Relaxed structures from a DFT study of these cases:
- a 2-atom In cluster on W(110)
- a single In adatom on W(110)
- a 3-atom In cluster on W(110)
- a 4-atom In cluster on W(110)
- a 5-atom In cluster on W(110)
- a 6-atom In cluster on W(110)

They can include metastable forms and reference structures, such as a clean host or a free molecule. Learned potentials proposed many of the starting structures, and made any amorphous part.

A slab (In6W96), relaxed in r2SCAN+rVV10 with the first 48 atoms held:
102
Lattice="10.9521 -7.7443 0 7.3014 10.3257 0 0 0 25.2" pbc="T T F"
W 7.301 -5.163 2
W 10.039 -5.163 2
W 3.651 -2.581 2
W 6.389 -2.581 2
W 9.127 -2.581 2
W 11.865 -2.581 2
W 0 0 2
W 2.738 0 2
W 5.476 0 2
W 8.214 0 2
W 10.952 0 2
W 13.69 0 2
W 1.825 2.581 2
W 4.563 2.581 2
W 7.301 2.581 2
W 10.039 2.581 2
W 12.778 2.581 2
W 15.516 2.581 2
W 3.651 5.163 2
W 6.389 5.163 2
W 9.127 5.163 2
W 11.865 5.163 2
W 5.476 7.744 2
W 8.214 7.744 2
W 9.127 -6.454 4.236
W 5.476 -3.872 4.236
W 8.214 -3.872 4.236
W 10.952 -3.872 4.236
W 1.825 -1.291 4.236
W 4.563 -1.291 4.236
W 7.301 -1.291 4.236
W 10.039 -1.291 4.236
W 12.778 -1.291 4.236
W 0.913 1.291 4.236
W 3.651 1.291 4.236
W 6.389 1.291 4.236
W 9.127 1.291 4.236
W 11.865 1.291 4.236
W 14.603 1.291 4.236
W 2.738 3.872 4.236
W 5.476 3.872 4.236
W 8.214 3.872 4.236
W 10.952 3.872 4.236
W 13.69 3.872 4.236
W 4.563 6.454 4.236
W 7.301 6.454 4.236
W 10.039 6.454 4.236
W 6.389 9.035 4.236
W 10.03 -5.158 6.476
W 3.655 -2.585 6.481
W 6.389 -2.583 6.473
W 9.124 -2.579 6.477
W 11.859 -2.588 6.471
W 0.009 0.005 6.461
W 2.75 0 6.464
W 5.483 -0.001 6.476
W 8.217 0.001 6.477
W 10.953 0 6.487
W 13.687 0 6.493
W 16.424 0.002 6.475
W 1.817 2.569 6.452
W 4.562 2.578 6.476
W 7.3 2.584 6.493
W 10.04 2.583 6.491
W 12.776 2.582 6.49
W 15.522 2.585 6.479
W 3.651 5.166 6.477
W 6.385 5.16 6.485
W 9.128 5.16 6.482
W 11.858 5.164 6.482
W 14.597 5.164 6.48
W 8.217 7.749 6.468
W 9.117 -6.439 8.636
W 11.864 -6.44 8.616
W 5.474 -3.867 8.634
W 8.201 -3.864 8.645
W 10.933 -3.865 8.64
W 1.873 -1.255 8.645
W 4.592 -1.299 8.642
W 7.308 -1.294 8.637
W 10.029 -1.29 8.64
W 3.663 1.274 8.632
W 6.395 1.279 8.646
W 9.127 1.284 8.642
W 2.692 3.798 8.616
W 10.934 3.878 8.645
W 13.681 3.884 8.643
W 7.298 6.459 8.618
W 12.745 -1.348 8.675
W 15.519 -1.28 8.712
W 11.866 1.288 8.706
W 14.635 1.347 8.667
W 5.43 3.825 8.692
W 8.194 3.853 8.688
W 10.05 6.465 8.682
W 6.455 9.102 8.657
In 14.301 -2.832 11.003
In 13.359 0.146 11.035
In 6.505 5.13 11.026
In 8.267 7.83 10.982
In 16.279 0.608 11.079
In 4.626 6.396 13.198

A slab (In6W96), relaxed in r2SCAN+rVV10 with the first 48 atoms held:
102
Lattice="10.9521 -7.7443 0 7.3014 10.3257 0 0 0 25.2" pbc="T T F"
W 7.301 -5.163 2
W 10.039 -5.163 2
W 3.651 -2.581 2
W 6.389 -2.581 2
W 9.127 -2.581 2
W 11.865 -2.581 2
W 0 0 2
W 2.738 0 2
W 5.476 0 2
W 8.214 0 2
W 10.952 0 2
W 13.69 0 2
W 1.825 2.581 2
W 4.563 2.581 2
W 7.301 2.581 2
W 10.039 2.581 2
W 12.778 2.581 2
W 15.516 2.581 2
W 3.651 5.163 2
W 6.389 5.163 2
W 9.127 5.163 2
W 11.865 5.163 2
W 5.476 7.744 2
W 8.214 7.744 2
W 9.127 -6.454 4.236
W 5.476 -3.872 4.236
W 8.214 -3.872 4.236
W 10.952 -3.872 4.236
W 1.825 -1.291 4.236
W 4.563 -1.291 4.236
W 7.301 -1.291 4.236
W 10.039 -1.291 4.236
W 12.778 -1.291 4.236
W 0.913 1.291 4.236
W 3.651 1.291 4.236
W 6.389 1.291 4.236
W 9.127 1.291 4.236
W 11.865 1.291 4.236
W 14.603 1.291 4.236
W 2.738 3.872 4.236
W 5.476 3.872 4.236
W 8.214 3.872 4.236
W 10.952 3.872 4.236
W 13.69 3.872 4.236
W 4.563 6.454 4.236
W 7.301 6.454 4.236
W 10.039 6.454 4.236
W 6.389 9.035 4.236
W 12.768 2.569 6.443
W 7.303 -5.161 6.475
W 10.04 -5.166 6.5
W 3.652 -2.581 6.489
W 6.386 -2.582 6.5
W 9.126 -2.583 6.473
W 11.872 -2.583 6.464
W 0 0.002 6.49
W 2.738 0.001 6.497
W 5.473 -0.001 6.49
W 8.211 0.006 6.464
W 10.956 0.006 6.455
W 13.697 -0.004 6.48
W 1.825 2.578 6.49
W 4.561 2.578 6.479
W 7.298 2.584 6.478
W 10.034 2.587 6.48
W 15.515 2.575 6.472
W 3.654 5.16 6.478
W 6.389 5.164 6.478
W 9.123 5.168 6.475
W 11.86 5.16 6.473
W 5.482 7.743 6.475
W 8.216 7.747 6.477
W 1.826 -1.289 8.645
W 10.059 -1.263 8.596
W 12.8 -1.297 8.65
W 3.65 1.289 8.65
W 6.388 1.304 8.645
W 14.624 1.269 8.638
W 13.633 3.794 8.599
W 2.75 3.876 8.645
W 5.477 3.873 8.637
W 8.203 3.88 8.642
W 10.924 3.885 8.638
W 4.575 6.446 8.643
W 7.302 6.454 8.639
W 10.024 6.461 8.641
W 6.401 9.023 8.641
W 11.855 -6.449 8.713
W 8.223 -3.853 8.707
W 10.995 -3.822 8.661
W 4.571 -1.299 8.71
W 7.337 -1.233 8.662
W 9.114 1.309 8.651
W 11.889 1.325 8.653
W 16.379 3.818 8.682
W 12.745 6.387 8.684
In 10.214 -5.282 11.021
In 6.21 -2.449 11.018
In 11.005 0.091 10.974
In 14.415 4.832 10.976
In 9.337 -2.352 11.067
In 8.015 -3.865 13.235

A slab (In6W96), relaxed in RPBE with the first 48 atoms held:
102
Lattice="11.0765 -7.8323 0 7.3843 10.443 0 0 0 25.4863" pbc="T T F"
W 7.384 -5.222 2.023
W 10.153 -5.222 2.023
W 3.692 -2.61 2.023
W 6.462 -2.61 2.023
W 9.231 -2.61 2.023
W 12 -2.61 2.023
W 0 0 2.023
W 2.769 0 2.023
W 5.538 0 2.023
W 8.307 0 2.023
W 11.076 0 2.023
W 13.846 0 2.023
W 1.846 2.61 2.023
W 4.615 2.61 2.023
W 7.384 2.61 2.023
W 10.153 2.61 2.023
W 12.923 2.61 2.023
W 15.692 2.61 2.023
W 3.693 5.222 2.023
W 6.462 5.222 2.023
W 9.231 5.222 2.023
W 12 5.222 2.023
W 5.538 7.832 2.023
W 8.307 7.832 2.023
W 9.231 -6.527 4.284
W 5.538 -3.916 4.284
W 8.307 -3.916 4.284
W 11.076 -3.916 4.284
W 1.846 -1.306 4.284
W 4.615 -1.306 4.284
W 7.384 -1.306 4.284
W 10.153 -1.306 4.284
W 12.923 -1.306 4.284
W 0.923 1.306 4.284
W 3.692 1.306 4.284
W 6.462 1.306 4.284
W 9.231 1.306 4.284
W 12 1.306 4.284
W 14.769 1.306 4.284
W 2.769 3.916 4.284
W 5.538 3.916 4.284
W 8.307 3.916 4.284
W 11.076 3.916 4.284
W 13.846 3.916 4.284
W 4.615 6.527 4.284
W 7.384 6.527 4.284
W 10.153 6.527 4.284
W 6.462 9.138 4.284
W 3.697 -2.606 6.548
W 9.229 -2.613 6.548
W 11.996 -2.608 6.55
W 0.003 0.007 6.548
W 8.311 -0.003 6.55
W 11.078 0.002 6.548
W 4.615 2.611 6.511
W 15.686 2.615 6.548
W 9.227 5.215 6.548
W 12.006 5.217 6.548
W 5.533 7.827 6.549
W 8.307 7.832 6.531
W 7.384 -5.222 6.557
W 10.155 -5.222 6.563
W 12.922 -5.219 6.553
W 6.46 -2.609 6.563
W 14.766 -2.611 6.553
W 2.769 0 6.556
W 5.541 0 6.552
W 13.847 -0.002 6.563
W 7.385 2.608 6.553
W 10.151 2.611 6.563
W 12.923 2.612 6.557
W 6.462 5.222 6.556
W 8.309 -3.914 8.726
W 11.069 -3.908 8.735
W 13.824 -3.9 8.727
W 7.394 -1.31 8.735
W 10.153 -1.305 8.727
W 12.913 -1.301 8.735
W 6.483 1.29 8.727
W 9.238 1.298 8.735
W 11.998 1.303 8.726
W 17.532 1.31 8.707
W 3.727 1.355 8.723
W 5.504 3.867 8.723
W 13.846 3.916 8.729
W 10.159 6.523 8.707
W 7.412 6.565 8.744
W 9.203 9.099 8.744
W 9.239 -6.515 8.767
W 5.547 -3.904 8.767
W 4.633 -1.275 8.798
W 0.946 1.332 8.797
W 14.76 1.293 8.767
W 8.284 3.889 8.797
W 11.068 3.904 8.767
W 4.598 6.496 8.798
In 16.536 0.126 11.202
In 2.914 0.206 11.182
In 18.316 2.643 11.202
In 6.316 5.017 11.182
In 9.376 5.189 11.202
In 11.155 7.707 11.202

A slab (In6W96), relaxed in PBEsol with the first 48 atoms held:
102
Lattice="10.9275 -7.7269 0 7.285 10.3025 0 0 0 25.1433" pbc="T T F"
W 7.285 -5.151 1.995
W 10.017 -5.151 1.995
W 3.643 -2.575 1.995
W 6.375 -2.575 1.995
W 9.106 -2.575 1.995
W 11.838 -2.575 1.995
W 0 0 1.995
W 2.732 0 1.995
W 5.464 0 1.995
W 8.195 0 1.995
W 10.927 0 1.995
W 13.659 0 1.995
W 1.821 2.575 1.995
W 4.553 2.575 1.995
W 7.285 2.575 1.995
W 10.017 2.575 1.995
W 12.749 2.575 1.995
W 15.481 2.575 1.995
W 3.643 5.151 1.995
W 6.375 5.151 1.995
W 9.106 5.151 1.995
W 11.838 5.151 1.995
W 5.464 7.727 1.995
W 8.195 7.727 1.995
W 9.106 -6.439 4.227
W 5.464 -3.863 4.227
W 8.195 -3.863 4.227
W 10.927 -3.863 4.227
W 1.821 -1.288 4.227
W 4.553 -1.288 4.227
W 7.285 -1.288 4.227
W 10.017 -1.288 4.227
W 12.749 -1.288 4.227
W 0.911 1.288 4.227
W 3.643 1.288 4.227
W 6.375 1.288 4.227
W 9.106 1.288 4.227
W 11.838 1.288 4.227
W 14.57 1.288 4.227
W 2.732 3.863 4.227
W 5.464 3.863 4.227
W 8.195 3.863 4.227
W 10.927 3.863 4.227
W 13.659 3.863 4.227
W 4.553 6.439 4.227
W 7.285 6.44 4.227
W 10.017 6.44 4.227
W 6.375 9.015 4.227
W 4.553 2.576 6.414
W 8.195 7.727 6.434
W 10.931 -7.717 6.454
W 7.284 -5.152 6.469
W 10.019 -5.151 6.474
W 12.749 -5.148 6.462
W 3.65 -2.569 6.454
W 6.373 -2.574 6.474
W 9.105 -2.578 6.457
W 11.834 -2.573 6.459
W 14.567 -2.577 6.462
W 2.732 0 6.465
W 5.467 0.001 6.462
W 8.2 -0.003 6.459
W 10.929 0.002 6.456
W 13.66 -0.002 6.474
W 16.383 -0.006 6.454
W 7.285 2.572 6.462
W 10.015 2.576 6.474
W 12.749 2.577 6.469
W 15.472 2.582 6.459
W 9.103 5.142 6.454
W 11.846 5.145 6.459
W 6.374 5.151 6.465
W 8.199 -3.859 8.611
W 10.92 -3.852 8.619
W 13.635 -3.846 8.612
W 7.298 -1.291 8.619
W 10.017 -1.288 8.611
W 12.736 -1.285 8.619
W 3.68 1.341 8.6
W 6.398 1.271 8.612
W 9.113 1.277 8.619
W 11.835 1.283 8.611
W 17.292 1.295 8.578
W 5.426 3.811 8.601
W 13.659 3.864 8.617
W 10.027 6.432 8.578
W 7.315 6.482 8.613
W 9.076 8.972 8.613
W 9.116 -6.424 8.655
W 5.474 -3.849 8.655
W 4.573 -1.254 8.685
W 0.936 1.318 8.685
W 14.559 1.273 8.655
W 8.17 3.833 8.685
W 10.917 3.849 8.655
W 4.533 6.405 8.685
In 2.837 0.149 10.956
In 16.381 0.113 10.992
In 18.103 2.547 10.992
In 6.269 5.002 10.956
In 9.216 5.179 10.992
In 10.937 7.615 10.992

A slab (In6W96), relaxed in RPBE with the first 48 atoms held:
102
Lattice="11.0765 -7.8323 0 7.3843 10.443 0 0 0 25.4863" pbc="T T F"
W 7.384 -5.222 2.023
W 10.153 -5.222 2.023
W 3.692 -2.61 2.023
W 6.462 -2.61 2.023
W 9.231 -2.61 2.023
W 12 -2.61 2.023
W 0 0 2.023
W 2.769 0 2.023
W 5.538 0 2.023
W 8.307 0 2.023
W 11.076 0 2.023
W 13.846 0 2.023
W 1.846 2.61 2.023
W 4.615 2.61 2.023
W 7.384 2.61 2.023
W 10.153 2.61 2.023
W 12.923 2.61 2.023
W 15.692 2.61 2.023
W 3.693 5.222 2.023
W 6.462 5.222 2.023
W 9.231 5.222 2.023
W 12 5.222 2.023
W 5.538 7.832 2.023
W 8.307 7.832 2.023
W 9.231 -6.527 4.284
W 5.538 -3.916 4.284
W 8.307 -3.916 4.284
W 11.076 -3.916 4.284
W 1.846 -1.306 4.284
W 4.615 -1.306 4.284
W 7.384 -1.306 4.284
W 10.153 -1.306 4.284
W 12.923 -1.306 4.284
W 0.923 1.306 4.284
W 3.692 1.306 4.284
W 6.462 1.306 4.284
W 9.231 1.306 4.284
W 12 1.306 4.284
W 14.769 1.306 4.284
W 2.769 3.916 4.284
W 5.538 3.916 4.284
W 8.307 3.916 4.284
W 11.076 3.916 4.284
W 13.846 3.916 4.284
W 4.615 6.527 4.284
W 7.384 6.527 4.284
W 10.153 6.527 4.284
W 6.462 9.138 4.284
W 7.386 -5.22 6.55
W 9.23 -2.612 6.55
W 12.003 -2.611 6.539
W 8.306 0.003 6.539
W 11.08 0.005 6.529
W 12.916 2.601 6.52
W 15.691 2.606 6.545
W 9.228 5.226 6.548
W 11.996 5.219 6.546
W 5.544 7.831 6.548
W 8.309 7.835 6.55
W 11.076 -7.831 6.561
W 10.153 -5.223 6.57
W 3.694 -2.611 6.561
W 6.46 -2.611 6.571
W 2.769 0.001 6.568
W 5.537 -0.002 6.562
W 13.852 -0.003 6.551
W 1.845 2.609 6.563
W 4.613 2.608 6.552
W 7.381 2.612 6.552
W 10.149 2.616 6.552
W 3.694 5.219 6.552
W 6.461 5.222 6.551
W 1.847 -1.305 8.735
W 10.172 -1.279 8.708
W 12.938 -1.31 8.74
W 3.692 1.304 8.739
W 6.462 1.318 8.735
W 9.22 1.317 8.74
W 12.02 1.334 8.745
W 14.785 1.287 8.729
W 13.797 3.849 8.707
W 2.78 3.921 8.734
W 5.539 3.917 8.729
W 8.297 3.921 8.731
W 11.054 3.926 8.729
W 4.624 6.519 8.733
W 7.384 6.526 8.73
W 10.14 6.532 8.731
W 6.47 9.127 8.731
W 11.991 -6.523 8.796
W 8.315 -3.897 8.785
W 11.113 -3.868 8.758
W 4.623 -1.313 8.792
W 7.419 -1.255 8.76
W 16.568 3.869 8.773
W 12.896 6.465 8.776
In 10.413 -5.407 11.207
In 6.194 -2.426 11.209
In 9.413 -2.414 11.241
In 11.149 0.122 11.179
In 14.602 4.919 11.162
In 8.002 -3.85 13.647

A slab (In6W96), relaxed in PBEsol with the first 48 atoms held:
102
Lattice="10.9275 -7.7269 0 7.285 10.3025 0 0 0 25.1433" pbc="T T F"
W 7.285 -5.151 1.995
W 10.017 -5.151 1.995
W 3.643 -2.575 1.995
W 6.375 -2.575 1.995
W 9.106 -2.575 1.995
W 11.838 -2.575 1.995
W 0 0 1.995
W 2.732 0 1.995
W 5.464 0 1.995
W 8.195 0 1.995
W 10.927 0 1.995
W 13.659 0 1.995
W 1.821 2.575 1.995
W 4.553 2.575 1.995
W 7.285 2.575 1.995
W 10.017 2.575 1.995
W 12.749 2.575 1.995
W 15.481 2.575 1.995
W 3.643 5.151 1.995
W 6.375 5.151 1.995
W 9.106 5.151 1.995
W 11.838 5.151 1.995
W 5.464 7.727 1.995
W 8.195 7.727 1.995
W 9.106 -6.439 4.227
W 5.464 -3.863 4.227
W 8.195 -3.863 4.227
W 10.927 -3.863 4.227
W 1.821 -1.288 4.227
W 4.553 -1.288 4.227
W 7.285 -1.288 4.227
W 10.017 -1.288 4.227
W 12.749 -1.288 4.227
W 0.911 1.288 4.227
W 3.643 1.288 4.227
W 6.375 1.288 4.227
W 9.106 1.288 4.227
W 11.838 1.288 4.227
W 14.57 1.288 4.227
W 2.732 3.863 4.227
W 5.464 3.863 4.227
W 8.195 3.863 4.227
W 10.927 3.863 4.227
W 13.659 3.863 4.227
W 4.553 6.439 4.227
W 7.285 6.44 4.227
W 10.017 6.44 4.227
W 6.375 9.015 4.227
W 11.845 -2.576 6.445
W 8.193 0.006 6.446
W 10.932 0.006 6.434
W 12.74 2.564 6.422
W 10.017 -5.154 6.482
W 7.287 -5.149 6.457
W 3.644 -2.575 6.471
W 6.372 -2.576 6.482
W 9.106 -2.577 6.453
W 0.001 0.002 6.472
W 2.732 0.001 6.479
W 5.46 -0.001 6.472
W 13.667 -0.004 6.461
W 1.821 2.572 6.473
W 4.551 2.573 6.461
W 7.282 2.577 6.461
W 10.011 2.582 6.461
W 15.479 2.569 6.452
W 3.645 5.149 6.461
W 11.833 5.149 6.453
W 6.375 5.152 6.459
W 9.103 5.156 6.456
W 5.47 7.726 6.457
W 8.198 7.73 6.459
W 10.97 -3.816 8.636
W 1.821 -1.287 8.621
W 10.036 -1.261 8.571
W 12.768 -1.293 8.626
W 7.318 -1.232 8.638
W 3.642 1.287 8.625
W 6.376 1.302 8.62
W 9.094 1.304 8.627
W 11.861 1.32 8.62
W 14.589 1.267 8.613
W 13.605 3.789 8.576
W 2.744 3.87 8.62
W 5.465 3.865 8.612
W 8.186 3.87 8.616
W 10.901 3.875 8.613
W 4.563 6.432 8.617
W 7.285 6.439 8.613
W 10.002 6.444 8.616
W 6.383 9.002 8.616
W 11.829 -6.435 8.685
W 8.205 -3.845 8.676
W 4.56 -1.295 8.682
W 16.345 3.812 8.653
W 12.718 6.376 8.656
In 10.983 0.095 10.945
In 10.198 -5.28 10.995
In 6.186 -2.442 10.994
In 9.312 -2.349 11.035
In 14.386 4.827 10.954
In 8.008 -3.855 13.21
